Relaxed surfaces of Cs3Sb2Br9 (P-3m1)

Miller indices refer to the conventional cell with roughly a = 8.0 Å, c = 9.8 Å. A slab's termination, or an adsorbate's site, needn't be the most stable one. Unless it was free, the lattice is the bulk crystal's, which may come from another functional.

A (01-11) slab (18 Br, 6 Cs and 4 Sb atoms), relaxed in r2SCAN:
28
Lattice="7.9808 0 0 -3.9904 11.9827 0 0 0 27.672" pbc="T T F"
Br 2.493 1.774 8.532
Br 4.116 10.671 9.185
Cs -0.025 10.586 9.482
Sb 0.21 1.216 9.975
Br -2.016 7.394 10.111
Br 1.92 7.481 10.149
Br 0.04 4.013 10.966
Cs 3.931 4.061 11.177
Br 5.997 0.736 11.683
Sb -0.061 6.799 11.806
Br 1.747 0.67 11.969
Br -0.131 9.281 12.914
Cs 3.784 9.327 12.972
Br 5.928 5.94 13.813
Br 1.938 6.02 13.859
Cs -0.206 2.633 14.7
Br 3.86 2.679 14.758
Br -2.244 11.29 15.703
Sb 3.929 5.16 15.866
Br 2.006 11.224 15.989
Cs -0.06 7.899 16.495
Br 4.031 7.946 16.706
Br 5.91 4.479 17.523
Br 1.974 4.566 17.561
Sb 4.2 10.744 17.697
Cs 3.965 1.374 18.19
Br 0.125 1.289 18.487
Br -1.498 10.186 19.14

A (01-12) slab (27 Br, 9 Cs and 6 Sb atoms), relaxed in r2SCAN:
42
Lattice="7.9808 0 0 0 16.938 0 0 0 28.3832" pbc="T T F"
Br 5.972 8.626 8.244
Br 1.971 8.73 8.271
Br 2.492 2.778 8.591
Sb 7.95 8.656 9.951
Sb 0.221 2.742 10.148
Br 0.094 5.659 10.16
Br 0.15 0.071 10.286
Cs 3.94 5.782 10.333
Br 7.886 11.293 10.275
Cs 4 0.128 10.522
Cs 3.975 11.088 10.474
Br 6.004 2.859 11.936
Br 2.057 14.107 12.068
Br 5.907 14.225 12.123
Br 1.758 2.873 12.217
Br 5.929 8.38 12.265
Br 1.917 8.489 12.336
Sb 3.937 14.232 13.993
Cs 7.779 0.036 14.229
Br 3.855 5.649 14.224
Cs 7.779 5.589 14.154
Br 4.047 11.281 14.192
Cs 7.946 11.281 14.192
Br 3.855 16.913 14.159
Sb 3.937 8.331 14.39
Br 1.917 14.074 16.047
Br 5.929 14.183 16.118
Br 1.758 2.751 16.166
Br 5.907 8.337 16.26
Br 2.057 8.455 16.315
Br 6.004 2.765 16.447
Cs 4 5.496 17.861
Cs 3.975 11.474 17.909
Br 0.15 5.553 18.097
Br 7.886 11.269 18.108
Cs 3.94 16.781 18.05
Sb 0.221 2.882 18.235
Br 0.094 16.903 18.223
Sb 7.95 13.907 18.433
Br 2.492 2.846 19.792
Br 1.971 13.833 20.112
Br 5.972 13.936 20.139
